Relaxed point defects in CdCO3 (R-3c)

Each is one defect in a periodic cell, named by the atoms that it adds and removes. Nearby atoms may have rearranged, and its site needn't be the most stable one. Unless it was free, the lattice is the bulk crystal's, which may come from another functional.

O in place of one C atom (C15Cd16O49, charge +1, atomic moments summing to 0.9 μB), loosely relaxed in r2SCAN:
80
Lattice="-4.9438 -8.563 0 -9.8876 0 0 -4.9438 -2.8543 -10.8626" pbc="T T T"
O -9.141 -6.742 -9.572
O -11.137 -5.765 -9.573
C -9.853 -5.669 -9.569
C -17.302 -9.99 -9.507
O -13.645 -9.994 -9.499
C -12.358 -9.981 -9.499
O -8.704 -9.993 -9.507
O -16.658 -8.873 -9.505
O -11.723 -8.857 -9.505
O -14.198 -6.832 -9.506
C -14.837 -5.711 -9.495
O -6.24 -5.704 -9.459
O -14.186 -4.598 -9.521
O -9.28 -4.522 -9.529
O -11.711 -2.545 -9.504
O -6.752 -2.529 -9.492
Cd -9.834 -8.405 -8.33
Cd -12.298 -4.377 -8.279
Cd -7.439 -4.234 -8.194
Cd -14.835 -8.58 -8.142
O -15.571 -10.326 -6.779
O -9.885 -10.16 -6.815
O -12.992 -8.301 -6.762
O -8.049 -8.194 -6.804
C -12.345 -7.182 -6.797
O -11.053 -7.18 -6.834
O -15.978 -7.11 -6.776
C -7.379 -7.091 -6.798
O -12.99 -6.065 -6.796
O -8.009 -5.957 -6.815
O -10.588 -4 -6.819
O -5.04 -3.989 -6.762
O -13.815 -3.347 -6.819
C -9.96 -2.874 -6.796
O -8.669 -2.845 -6.79
O -6.03 -2.239 -6.772
Cd -9.891 -5.724 -5.454
Cd -7.466 -9.961 -5.4
Cd -14.799 -5.823 -5.315
Cd -7.595 -1.405 -5.268
O -11.207 -8.556 -4.089
C -9.916 -8.568 -4.093
O -6.296 -8.508 -4.065
O -9.261 -7.46 -4.095
O -11.72 -5.406 -4.088
O -6.79 -5.413 -4.091
C -12.373 -4.292 -4.097
O -8.725 -4.293 -4.089
C -7.435 -4.293 -4.088
O -3.774 -4.301 -4.068
O -11.735 -3.171 -4.134
O -6.789 -3.177 -4.087
O -4.34 -1.133 -4.095
C -14.904 -8.584 -4.025
O -14.179 -7.52 -4.02
O -9.386 -1.174 -4.021
Cd -12.358 -7.125 -2.689
Cd -7.448 -7.121 -2.691
Cd -9.932 -2.905 -2.69
Cd -4.958 -2.869 -2.715
O -13.014 -8.877 -1.368
O -8.071 -8.875 -1.364
O -10.539 -6.832 -1.369
O -5.595 -6.83 -1.356
O -13.549 -5.71 -1.356
C -9.894 -5.72 -1.365
O -8.609 -5.715 -1.363
C -4.951 -5.713 -1.358
O -10.539 -4.604 -1.365
O -5.599 -4.598 -1.362
O -8.076 -2.549 -1.374
O -3.125 -2.548 -1.375
O -11.08 -1.433 -1.356
C -7.428 -1.434 -1.373
O -6.139 -1.434 -1.376
C -2.482 -1.43 -1.365
Cd -9.902 -8.541 -0.039
Cd -12.315 -4.279 -0.039
Cd -7.444 -4.289 -0.04
Cd -9.888 -0.005 -0.015

O in place of one C atom (C15Cd16O49, charge -1, atomic moments summing to 0.9 μB), loosely relaxed in r2SCAN:
80
Lattice="-4.9438 -8.563 0 -9.8876 0 0 -4.9438 -2.8543 -10.8626" pbc="T T T"
Cd -9.901 -11.402 -10.826
C -12.39 -9.961 -9.556
O -11.701 -8.87 -9.561
O -14.252 -6.853 -9.554
O -9.335 -4.553 -9.559
O -11.715 -2.55 -9.552
O -6.849 -2.539 -9.576
C -17.298 -9.994 -9.511
O -8.7 -10.004 -9.456
O -13.68 -9.91 -9.549
O -16.655 -8.877 -9.518
O -9.257 -6.783 -9.519
C -14.874 -5.723 -9.537
O -11.231 -5.729 -9.494
C -9.946 -5.689 -9.527
O -6.279 -5.707 -9.544
O -14.219 -4.616 -9.519
Cd -9.861 -8.509 -8.166
Cd -7.536 -4.302 -8.222
Cd -14.856 -8.543 -8.078
Cd -12.396 -4.25 -8.122
O -5.175 -2.827 -7.287
O -13.041 -6.154 -6.908
O -8.633 -2.772 -6.869
O -15.567 -10.325 -6.837
O -12.956 -8.378 -6.836
O -7.966 -8.256 -6.808
C -12.361 -7.234 -6.826
O -11.069 -7.187 -6.754
C -7.37 -7.11 -6.787
O -15.974 -7.026 -6.785
O -8.085 -6.029 -6.797
O -10.482 -4 -6.834
C -9.915 -2.843 -6.838
O -10.402 -10.116 -6.719
O -6.027 -3.789 -6.698
O -13.298 -3.456 -6.334
Cd -9.896 -5.702 -5.451
Cd -4.807 -5.341 -5.55
Cd -2.636 -1.581 -5.513
Cd -7.32 -1.533 -5.464
O -16.14 -8.631 -4.186
C -14.852 -8.546 -4.18
O -14.27 -7.395 -4.18
O -14.141 -9.634 -4.14
O -9.261 -7.43 -4.084
O -11.668 -5.42 -4.064
O -6.711 -5.354 -4.12
O -8.689 -4.298 -4.079
O -11.178 -8.586 -4.041
C -9.89 -8.556 -4.034
C -7.399 -4.268 -4.039
O -4.272 -1.09 -3.974
C -12.332 -4.319 -3.907
O -11.738 -3.182 -3.931
O -6.804 -3.129 -3.916
O -3.714 -4.412 -3.711
Cd -12.458 -7.144 -2.789
Cd -7.368 -7.147 -2.837
Cd -9.846 -2.79 -2.764
Cd -4.932 -2.835 -2.665
O -13.025 -8.86 -1.359
O -8.043 -8.828 -1.385
O -10.582 -6.794 -1.42
O -5.621 -6.845 -1.38
C -9.903 -5.696 -1.423
O -8.613 -5.73 -1.435
O -10.518 -4.56 -1.402
O -11.064 -1.404 -1.366
C -4.957 -5.74 -1.313
O -5.574 -4.609 -1.303
O -8.084 -2.527 -1.321
O -3.129 -2.493 -1.278
C -7.433 -1.413 -1.333
O -6.147 -1.418 -1.319
C -2.466 -1.39 -1.345
O -13.557 -5.791 -1.244
Cd -9.886 -8.485 -0.059
Cd -12.35 -4.295 -0.035
Cd -7.47 -4.307 -0.029

O in place of one C atom (C15Cd16O49, charge -3, atomic moments summing to 0.6 μB), loosely relaxed in r2SCAN:
80
Lattice="-4.9438 -8.563 0 -9.8876 0 0 -4.9438 -2.8543 -10.8626" pbc="T T T"
Cd -9.913 -11.391 -10.809
O -14.33 -6.88 -9.661
O -6.935 -2.563 -9.675
C -12.415 -9.96 -9.619
O -13.701 -9.842 -9.608
O -11.675 -8.899 -9.585
C -14.902 -5.728 -9.6
C -9.95 -5.683 -9.558
O -6.306 -5.667 -9.556
O -14.209 -4.644 -9.578
O -9.306 -4.564 -9.608
O -11.754 -2.577 -9.573
C -17.307 -10.005 -9.531
O -8.711 -9.986 -9.467
O -16.641 -8.902 -9.532
O -9.282 -6.791 -9.506
O -11.234 -5.689 -9.539
Cd -7.564 -4.299 -8.181
Cd -9.863 -8.515 -8.109
Cd -14.858 -8.51 -8.029
Cd -12.458 -4.246 -8.04
O -5.289 -2.753 -7.437
O -13.174 -6.344 -7.199
C -12.391 -7.31 -6.954
O -10.357 -4.003 -6.999
O -15.616 -10.343 -6.88
O -12.866 -8.514 -6.905
C -9.891 -2.806 -6.93
O -8.613 -2.65 -6.949
O -7.942 -8.25 -6.801
O -11.115 -7.132 -6.785
C -7.375 -7.093 -6.766
O -6.093 -6.977 -6.778
O -8.113 -6.026 -6.75
O -6.057 -3.704 -6.693
O -10.111 -10.132 -6.59
O -13.091 -3.813 -6.099
Cd -4.743 -5.271 -5.577
Cd -2.829 -1.767 -5.625
Cd -9.98 -5.636 -5.465
Cd -7.193 -1.577 -5.502
O -16.091 -8.674 -4.151
C -14.812 -8.555 -4.172
O -14.251 -7.388 -4.196
O -14.064 -9.622 -4.146
O -9.295 -7.363 -4.063
O -6.688 -5.332 -4.075
O -8.683 -4.297 -4.076
O -11.17 -8.579 -4.019
C -9.883 -8.51 -3.983
O -11.61 -5.363 -3.957
C -7.394 -4.262 -3.999
O -9.176 -9.582 -3.883
O -6.816 -3.11 -3.863
C -12.339 -4.296 -3.786
O -11.806 -3.129 -3.779
O -3.7 -4.467 -3.523
Cd -7.353 -7.174 -2.886
Cd -12.47 -7.108 -2.801
Cd -9.849 -2.757 -2.8
Cd -4.915 -2.824 -2.666
O -13.028 -8.844 -1.357
O -8.048 -8.814 -1.382
O -10.585 -6.782 -1.399
O -5.642 -6.844 -1.375
C -9.898 -5.687 -1.413
O -8.608 -5.731 -1.447
O -10.506 -4.548 -1.387
C -4.965 -5.748 -1.267
O -5.563 -4.608 -1.255
O -8.095 -2.515 -1.325
O -11.076 -1.406 -1.335
C -7.443 -1.402 -1.332
O -6.155 -1.413 -1.317
C -2.477 -1.378 -1.314
O -13.569 -5.827 -1.16
O -3.149 -2.474 -1.217
Cd -9.892 -8.487 -0.042
Cd -12.354 -4.298 -0.022
Cd -7.481 -4.299 -0.014

Cd in place of one O atom (C16Cd17O47, charge +2), loosely relaxed in r2SCAN:
80
Lattice="-4.9438 -8.563 0 -9.8876 0 0 -4.9438 -2.8543 -10.8626" pbc="T T T"
O -11.068 -6.062 -9.589
O -13.679 -10.015 -9.459
C -12.389 -10.015 -9.462
O -16.692 -8.888 -9.467
O -11.749 -8.896 -9.458
O -9.039 -6.9 -9.465
O -14.142 -6.762 -9.486
C -9.788 -5.868 -9.537
O -6.284 -5.806 -9.453
C -14.897 -5.718 -9.484
O -9.325 -4.673 -9.51
O -14.355 -4.536 -9.478
O -6.8 -2.569 -9.477
O -11.598 -2.543 -9.458
O -18.557 -10.131 -9.369
C -17.277 -10.026 -9.44
Cd -12.29 -4.523 -8.895
Cd -9.915 -8.57 -8.178
Cd -14.845 -8.534 -8.178
Cd -7.503 -4.305 -8.197
O -10.561 -10.35 -6.808
O -13.063 -8.119 -6.773
O -11.095 -7.063 -6.8
C -7.479 -7.148 -6.782
C -12.379 -7.027 -6.801
O -8.1 -6.023 -6.807
O -13.01 -5.875 -6.833
O -8.754 -2.881 -6.797
O -15.585 -10.242 -6.687
O -8.151 -8.258 -6.748
O -16.078 -7.196 -6.75
O -5.75 -4.006 -6.729
O -10.743 -3.918 -6.737
C -5.085 -2.927 -6.736
C -10.026 -2.812 -6.742
Cd -12.884 -3.428 -6.438
Cd -12.411 -9.955 -5.472
Cd -5.021 -5.817 -5.394
Cd -9.874 -5.719 -5.401
Cd -7.317 -9.615 -5.167
O -13.593 -4.279 -4.167
O -11.169 -8.572 -4.097
C -9.887 -8.585 -4.094
O -9.208 -7.489 -4.09
O -14.011 -7.411 -4.078
O -6.792 -5.377 -4.073
O -8.72 -4.253 -4.1
C -7.429 -4.253 -4.097
O -11.694 -3.113 -4.058
O -6.784 -3.137 -4.112
O -4.312 -1.158 -4.109
C -14.697 -8.492 -3.992
C -12.299 -4.264 -4.006
O -9.193 -1.082 -4.031
O -6.094 -8.404 -3.891
O -11.628 -5.346 -3.92
Cd -12.284 -7.176 -2.651
Cd -7.429 -7.084 -2.661
Cd -4.966 -2.86 -2.73
Cd -9.835 -2.844 -2.681
O -8.033 -8.893 -1.386
O -8.602 -5.752 -1.365
O -13.523 -5.736 -1.374
C -4.92 -5.705 -1.367
O -5.55 -4.581 -1.39
O -3.127 -2.566 -1.389
C -2.463 -1.462 -1.372
O -12.999 -8.881 -1.295
O -10.549 -6.816 -1.296
O -5.596 -6.803 -1.327
C -9.891 -5.714 -1.335
O -10.486 -4.577 -1.331
O -8.047 -2.553 -1.291
O -11.063 -1.479 -1.334
C -7.405 -1.433 -1.315
O -6.115 -1.429 -1.332
Cd -7.429 -4.412 -0.096
Cd -12.313 -4.323 -0.077
Cd -9.808 -8.57 -0.042
Cd -5.002 -8.524 -0.026

Cd in place of one O atom (C16Cd17O47, charge +4), loosely relaxed in r2SCAN:
80
Lattice="-4.9438 -8.563 0 -9.8876 0 0 -4.9438 -2.8543 -10.8626" pbc="T T T"
Cd -10.127 -11.283 -10.858
Cd -12.493 -4.088 -9.744
O -14.247 -6.769 -9.562
O -9.269 -6.749 -9.563
C -10 -5.703 -9.57
O -9.491 -4.528 -9.578
O -11.294 -5.851 -9.517
C -15.005 -5.744 -9.479
O -14.516 -4.532 -9.487
O -13.626 -9.953 -9.411
O -11.679 -8.861 -9.406
O -6.388 -5.854 -9.354
O -16.438 -10.857 -9.298
O -8.675 -10.11 -9.305
C -12.345 -9.965 -9.329
C -17.296 -9.864 -9.327
O -16.825 -8.683 -9.325
O -6.754 -2.521 -9.205
Cd -7.68 -4.39 -8.258
Cd -9.854 -8.391 -8.184
Cd -14.852 -8.53 -8.112
O -5.403 -4.042 -6.957
O -13.322 -6.346 -6.894
Cd -12.263 -4.55 -6.935
O -12.885 -8.504 -6.807
C -12.431 -7.313 -6.801
O -11.18 -7.029 -6.762
O -8.108 -6.104 -6.803
C -5.386 -2.886 -6.789
O -8.461 -2.783 -6.772
O -8.125 -8.335 -6.71
O -16.064 -7.234 -6.654
C -7.456 -7.218 -6.731
O -10.27 -4.029 -6.709
C -9.741 -2.827 -6.687
O -10.313 -10.297 -6.62
O -10.472 -1.783 -6.608
Cd -7.294 -9.825 -5.208
Cd -5.001 -5.894 -5.236
Cd -9.735 -5.789 -5.237
Cd -7.542 -1.394 -5.151
O -13.41 -4.097 -4.926
C -12.254 -4.19 -4.279
O -6.584 -3.233 -4.28
O -6.824 -5.437 -4.086
O -11.716 -5.338 -4.084
C -7.36 -4.264 -4.141
O -8.635 -4.14 -4.101
O -4.316 -1.172 -4.097
C -9.875 -8.6 -4.035
O -11.159 -8.546 -4.018
O -14.058 -7.482 -3.968
O -9.185 -7.512 -4.003
O -11.671 -3.093 -3.987
C -14.785 -8.546 -3.887
O -6.175 -8.447 -3.9
O -9.271 -1.131 -3.831
Cd -4.955 -2.811 -2.706
Cd -12.323 -7.137 -2.615
Cd -7.443 -7.095 -2.622
Cd -9.88 -2.891 -2.581
O -3.694 -5.606 -1.494
O -8.677 -5.721 -1.361
C -4.976 -5.62 -1.409
O -5.644 -4.516 -1.435
O -7.945 -2.555 -1.426
O -3.152 -2.526 -1.391
C -7.374 -1.405 -1.371
O -6.091 -1.304 -1.418
O -7.992 -8.852 -1.299
O -5.626 -6.729 -1.306
C -9.962 -5.688 -1.308
O -10.58 -4.568 -1.311
C -2.464 -1.442 -1.314
O -10.63 -6.787 -1.242
O -11.07 -1.497 -1.221
O -8.07 -0.321 -1.13
Cd -2.527 -4.265 -0.067
Cd -9.764 -8.426 -0.047
Cd -7.472 -4.439 -0.041

Cd in place of one O atom (C16Cd17O47, charge -2), loosely relaxed in r2SCAN:
80
Lattice="-4.9438 -8.563 0 -9.8876 0 0 -4.9438 -2.8543 -10.8626" pbc="T T T"
Cd -9.872 -2.879 -10.851
Cd -12.345 -7.188 -10.842
O -16.85 -10.996 -10.161
O -14.241 -4.834 -10.092
C -17.363 -9.892 -9.781
O -11.113 -5.717 -9.764
O -13.612 -9.957 -9.612
C -12.332 -10.041 -9.597
O -8.761 -9.857 -9.604
O -11.623 -8.96 -9.596
O -16.662 -8.829 -9.603
C -14.848 -5.851 -9.63
O -6.808 -2.631 -9.613
C -9.848 -5.708 -9.531
O -14.146 -6.924 -9.424
O -9.193 -6.801 -9.409
O -6.221 -5.846 -9.36
O -9.263 -4.566 -9.422
Cd -12.423 -4.317 -8.617
Cd -14.873 -8.598 -8.116
Cd -9.923 -8.628 -8.075
Cd -7.451 -4.331 -8.114
O -10.538 -2.017 -7.479
O -10.882 -10.407 -7.03
C -9.82 -2.97 -7.033
O -8.075 -8.326 -6.873
O -13.005 -8.291 -6.841
O -11.074 -7.162 -6.816
C -7.435 -7.233 -6.75
O -10.344 -4.121 -6.843
O -8.55 -2.805 -6.807
O -16.021 -7.279 -6.65
C -12.372 -7.164 -6.716
O -8.025 -6.087 -6.691
O -5.901 -4.008 -6.599
Cd -13.003 -2.967 -6.558
C -5.268 -2.869 -6.597
O -12.977 -6.071 -6.521
Cd -12.419 -9.956 -5.42
Cd -9.929 -5.717 -5.429
Cd -5.012 -5.731 -5.441
Cd -11.999 -1.403 -4.858
O -11.138 -8.515 -4.152
O -13.981 -7.424 -4.082
O -9.217 -7.377 -4.077
O -9.27 -1.091 -4.083
C -14.708 -8.464 -3.962
C -9.855 -8.504 -3.988
O -6.757 -5.314 -3.975
O -3.807 -4.443 -3.975
O -8.718 -4.244 -4.031
C -7.429 -4.213 -4.016
O -6.802 -3.088 -4.024
O -11.674 -5.433 -3.935
O -6.085 -8.346 -3.77
C -12.429 -4.418 -3.685
O -4.25 -0.997 -3.739
O -11.98 -3.365 -3.133
Cd -7.453 -7.024 -2.667
Cd -4.894 -2.874 -2.727
Cd -12.256 -7.213 -2.633
Cd -9.877 -2.83 -2.643
O -8.191 -0.458 -1.593
O -7.944 -2.668 -1.504
C -7.419 -1.491 -1.51
O -6.142 -1.357 -1.478
O -10.438 -6.79 -1.397
O -5.515 -6.812 -1.378
O -8.047 -8.726 -1.289
O -13.46 -5.715 -1.349
C -9.839 -5.664 -1.294
C -4.865 -5.706 -1.347
O -8.546 -5.639 -1.345
O -5.495 -4.582 -1.312
O -1.271 -1.431 -1.295
O -10.462 -4.557 -1.152
C -2.544 -1.326 -1.211
O -3.307 -2.347 -1.014
Cd -14.799 -8.537 -0.002
Cd -2.502 -4.207 -0.012

Cd in place of one O atom (C16Cd17O47, charge +1, atomic moments summing to 0.6 μB), loosely relaxed in r2SCAN:
80
Lattice="-4.9438 -8.563 0 -9.8876 0 0 -4.9438 -2.8543 -10.8626" pbc="T T T"
O -16.585 -10.95 -9.829
O -11.068 -5.963 -9.722
O -14.357 -4.596 -9.742
C -17.299 -9.907 -9.58
O -13.658 -9.995 -9.493
C -12.369 -10.012 -9.475
O -8.691 -10.026 -9.466
O -11.712 -8.902 -9.486
O -14.153 -6.794 -9.467
C -9.801 -5.803 -9.55
C -14.904 -5.745 -9.541
O -9.32 -4.61 -9.477
O -6.791 -2.573 -9.471
O -16.722 -8.771 -9.428
O -9.064 -6.841 -9.42
O -6.287 -5.824 -9.396
Cd -12.284 -4.335 -9.088
Cd -14.841 -8.554 -8.153
Cd -9.903 -8.566 -8.155
Cd -7.477 -4.308 -8.143
O -10.504 -10.336 -6.754
O -13.014 -8.224 -6.796
O -11.081 -7.099 -6.798
O -8.078 -6.038 -6.755
O -8.649 -2.813 -6.806
O -15.533 -10.254 -6.721
O -8.147 -8.271 -6.707
O -16.065 -7.22 -6.71
C -7.464 -7.168 -6.736
C -12.369 -7.108 -6.7
O -5.729 -3.988 -6.664
C -9.925 -2.802 -6.656
Cd -12.825 -3.627 -6.638
C -5.032 -2.916 -6.606
O -13.006 -6.006 -6.501
O -10.572 -3.901 -6.457
Cd -12.377 -9.974 -5.451
Cd -9.889 -5.757 -5.373
Cd -7.363 -9.794 -5.251
Cd -5.052 -5.81 -5.343
O -11.177 -8.554 -4.105
C -9.894 -8.573 -4.07
O -9.229 -7.469 -4.057
O -8.719 -4.271 -4.065
C -7.434 -4.254 -4.057
O -3.748 -4.321 -4.051
O -6.792 -3.139 -4.076
O -9.237 -1.137 -4.084
O -4.313 -1.135 -4.051
C -14.768 -8.561 -4.016
O -14.102 -7.465 -4.033
O -6.784 -5.372 -4.022
O -11.769 -3.104 -3.952
O -6.17 -8.51 -3.944
O -11.64 -5.335 -3.881
C -12.346 -4.266 -3.939
Cd -12.329 -7.164 -2.672
Cd -7.418 -7.103 -2.703
Cd -9.853 -2.857 -2.693
Cd -4.974 -2.863 -2.719
O -13.061 -8.922 -1.42
O -8.005 -8.865 -1.393
O -10.553 -6.802 -1.358
O -5.605 -6.797 -1.365
C -9.892 -5.706 -1.353
O -8.602 -5.75 -1.389
C -4.925 -5.699 -1.358
O -5.548 -4.575 -1.363
O -8.009 -2.589 -1.379
C -7.417 -1.442 -1.404
O -6.128 -1.385 -1.397
C -2.462 -1.449 -1.36
O -13.527 -5.74 -1.337
O -10.48 -4.564 -1.297
O -3.164 -2.528 -1.328
O -11.069 -1.491 -1.339
Cd -9.765 -8.553 -0.089
Cd -5.009 -8.481 -0.056
Cd -7.46 -4.416 -0.079
Cd -12.338 -4.281 -0.06

Cd in place of one O atom (C16Cd17O47, charge +3, atomic moments summing to 0.6 μB), loosely relaxed in r2SCAN:
80
Lattice="-4.9438 -8.563 0 -9.8876 0 0 -4.9438 -2.8543 -10.8626" pbc="T T T"
O -11.228 -5.956 -9.571
C -9.951 -5.752 -9.59
O -9.498 -4.551 -9.585
O -16.451 -10.884 -9.453
O -13.63 -10.01 -9.458
O -9.167 -6.759 -9.549
O -14.177 -6.745 -9.478
C -14.965 -5.733 -9.476
O -14.486 -4.523 -9.508
O -18.553 -10.092 -9.364
C -12.348 -10.002 -9.384
C -17.282 -9.878 -9.416
O -11.707 -8.881 -9.418
O -16.786 -8.703 -9.385
O -6.349 -5.862 -9.409
Cd -12.416 -4.226 -9.366
O -6.739 -2.548 -9.291
Cd -7.673 -4.407 -8.326
Cd -14.827 -8.547 -8.17
Cd -9.848 -8.421 -8.238
O -5.612 -4.076 -6.9
O -8.122 -8.294 -6.753
O -12.989 -8.222 -6.773
C -7.44 -7.187 -6.766
O -11.07 -7.062 -6.784
O -8.065 -6.062 -6.815
C -5.443 -2.919 -6.797
O -8.443 -2.817 -6.813
O -16.042 -7.236 -6.7
C -12.351 -7.101 -6.747
O -13.053 -6.001 -6.673
O -10.338 -3.979 -6.726
C -9.73 -2.829 -6.72
O -5.429 -1.756 -6.677
O -15.336 -10.29 -6.635
Cd -12.534 -3.828 -6.593
Cd -12.516 -9.875 -5.29
Cd -7.308 -9.819 -5.289
Cd -14.872 -5.947 -5.271
Cd -9.814 -5.76 -5.337
O -13.613 -4.263 -4.272
O -6.689 -3.167 -4.282
C -7.39 -4.249 -4.161
O -11.167 -8.561 -4.067
C -9.879 -8.587 -4.083
O -9.215 -7.484 -4.055
O -6.788 -5.392 -4.1
O -8.672 -4.203 -4.114
O -4.304 -1.15 -4.132
C -12.324 -4.29 -4.032
O -11.687 -3.162 -4.046
C -14.804 -8.584 -3.9
O -6.198 -8.508 -3.929
O -14.105 -7.504 -3.918
O -11.688 -5.394 -3.927
O -9.271 -1.159 -3.891
Cd -4.959 -2.855 -2.771
Cd -7.437 -7.095 -2.699
Cd -12.33 -7.203 -2.609
Cd -9.867 -2.911 -2.629
O -8.65 -5.764 -1.376
O -13.575 -5.717 -1.386
C -4.971 -5.67 -1.376
O -5.593 -4.543 -1.413
O -3.154 -2.527 -1.413
O -6.105 -1.403 -1.396
C -2.456 -1.446 -1.36
O -7.981 -8.854 -1.349
O -10.618 -6.789 -1.27
O -5.663 -6.759 -1.313
C -9.935 -5.704 -1.318
O -10.519 -4.564 -1.288
O -8.011 -2.572 -1.329
O -11.061 -1.505 -1.29
C -7.391 -1.444 -1.323
O -8.047 -0.333 -1.167
Cd -9.788 -8.49 -0.117
Cd -7.464 -4.449 -0.077
Cd -2.503 -4.274 -0.109
Cd -5.095 -8.476 -0.041

Cd in place of one O atom (C16Cd17O47, charge -1, atomic moments summing to 0.7 μB), loosely relaxed in r2SCAN:
80
Lattice="-4.9438 -8.563 0 -9.8876 0 0 -4.9438 -2.8543 -10.8626" pbc="T T T"
Cd -14.828 -2.856 -10.859
Cd -12.352 -7.172 -10.841
O -16.806 -11.127 -9.98
C -17.329 -9.975 -9.772
O -16.607 -8.912 -9.701
O -14.23 -4.688 -9.681
O -13.637 -9.996 -9.574
C -12.356 -10.042 -9.569
O -8.728 -9.902 -9.623
O -11.678 -8.94 -9.595
O -11.157 -5.746 -9.614
O -6.796 -2.611 -9.551
O -14.186 -6.898 -9.499
O -9.2 -6.794 -9.481
C -14.856 -5.792 -9.521
C -9.871 -5.704 -9.506
O -6.249 -5.822 -9.366
O -9.297 -4.558 -9.403
Cd -12.335 -4.383 -8.357
Cd -14.877 -8.588 -8.171
Cd -9.966 -8.551 -8.197
Cd -7.455 -4.322 -8.118
O -10.522 -1.998 -7.416
O -8.041 -8.299 -7.118
O -10.853 -10.328 -7.025
C -9.856 -2.993 -6.981
C -5.158 -2.805 -6.877
O -13.026 -8.291 -6.843
C -12.409 -7.157 -6.832
C -7.417 -7.223 -6.846
O -11.117 -7.125 -6.842
O -13.076 -6.06 -6.841
O -10.469 -4.112 -6.787
O -16.013 -7.272 -6.678
O -8.025 -6.087 -6.723
O -5.725 -3.949 -6.734
O -8.585 -2.909 -6.744
Cd -12.92 -2.391 -6.725
Cd -4.967 -5.725 -5.477
Cd -12.406 -9.975 -5.446
Cd -9.895 -5.744 -5.427
Cd -2.199 -1.392 -4.581
O -11.149 -8.499 -4.159
O -13.979 -7.453 -4.152
O -9.183 -7.418 -4.099
O -11.754 -5.455 -4.093
O -3.825 -4.355 -4.069
O -9.224 -1.13 -4.069
C -9.877 -8.507 -3.953
O -6.736 -5.352 -4.034
O -8.707 -4.3 -4.016
C -7.418 -4.254 -4.042
O -6.803 -3.122 -4.049
C -14.663 -8.506 -3.916
C -12.443 -4.401 -3.814
O -4.313 -1 -3.606
O -5.998 -8.415 -3.544
O -11.913 -3.378 -3.265
Cd -12.289 -7.161 -2.669
Cd -4.94 -2.916 -2.68
Cd -7.443 -7.016 -2.64
Cd -9.84 -2.875 -2.646
O -13.111 -8.949 -1.525
O -10.44 -6.852 -1.444
O -13.49 -5.671 -1.408
O -8.033 -2.6 -1.363
C -7.443 -1.451 -1.425
O -6.166 -1.389 -1.409
O -5.524 -6.807 -1.331
C -9.85 -5.717 -1.327
O -8.557 -5.683 -1.319
C -4.892 -5.695 -1.347
O -5.549 -4.582 -1.313
O -7.962 -8.772 -1.234
O -10.496 -4.619 -1.238
O -11.114 -1.543 -1.191
C -2.504 -1.391 -1.165
O -3.292 -2.404 -1.044
Cd -2.475 -4.248 -0.009
Cd -4.915 -0.029 -0.013

C in place of one O atom (C17Cd16O47, charge +2), loosely relaxed in r2SCAN:
80
Lattice="-4.9438 -8.563 0 -9.8876 0 0 -4.9438 -2.8543 -10.8626" pbc="T T T"
O -14.202 -4.556 -9.576
O -9.255 -4.61 -9.59
O -11.625 -2.611 -9.608
O -13.639 -9.993 -9.504
C -12.346 -9.976 -9.48
O -11.719 -8.847 -9.455
O -9.189 -6.843 -9.536
O -11.152 -5.792 -9.461
C -14.844 -5.681 -9.508
C -9.865 -5.739 -9.538
O -6.246 -5.702 -9.504
O -6.738 -2.526 -9.476
O -16.842 -8.92 -9.389
O -14.173 -6.784 -9.449
C -17.098 -10.113 -9.33
O -8.641 -10.343 -8.703
Cd -7.514 -4.316 -8.173
Cd -14.745 -8.522 -8.1
Cd -9.986 -8.344 -8.077
Cd -12.247 -4.459 -8.06
C -13.685 -2.745 -7.854
C -5.116 -2.769 -7.141
O -15.537 -10.328 -6.882
O -5.599 -3.906 -6.889
O -10.526 -10.214 -6.776
O -8.084 -8.295 -6.765
O -16.035 -7.166 -6.765
C -7.435 -7.17 -6.784
O -8.099 -6.065 -6.822
O -10.433 -3.999 -6.794
C -9.867 -2.843 -6.83
O -8.581 -2.761 -6.841
O -12.999 -8.258 -6.698
C -12.408 -7.119 -6.685
O -11.121 -7.052 -6.681
O -13.095 -6.028 -6.712
Cd -4.988 -5.732 -5.374
Cd -17.194 -9.885 -5.321
Cd -9.873 -5.709 -5.342
Cd -7.422 -1.411 -5.346
O -3.758 -4.209 -4.205
O -11.677 -3.151 -4.179
O -4.294 -1.14 -4.15
C -9.865 -8.573 -4.079
O -9.206 -7.464 -4.062
O -6.785 -5.401 -4.1
C -12.359 -4.251 -4.133
O -8.698 -4.263 -4.092
C -7.412 -4.275 -4.099
O -6.756 -3.17 -4.109
O -11.152 -8.56 -4.026
C -14.795 -8.518 -4.015
O -6.197 -8.479 -4.014
O -14.131 -7.417 -3.998
O -11.731 -5.37 -4.022
O -9.249 -1.094 -4.05
Cd -9.864 -2.892 -2.751
Cd -4.979 -2.861 -2.762
Cd -12.324 -7.124 -2.659
Cd -7.41 -7.082 -2.698
C -2.486 -1.477 -1.453
O -8.009 -8.89 -1.439
O -3.177 -2.56 -1.444
O -11.088 -1.54 -1.446
O -6.13 -1.436 -1.36
O -12.993 -8.855 -1.289
O -10.547 -6.794 -1.27
O -5.64 -6.826 -1.255
C -9.884 -5.69 -1.308
O -8.596 -5.706 -1.339
C -4.947 -5.732 -1.264
O -10.509 -4.562 -1.309
O -5.556 -4.602 -1.35
O -8.077 -2.53 -1.345
C -7.419 -1.422 -1.331
O -13.549 -5.8 -1.176
Cd -0.117 -0.111 -0.156
Cd -9.769 -8.585 -0.129
Cd -2.461 -4.217 -0.078
Cd -7.427 -4.274 -0.027
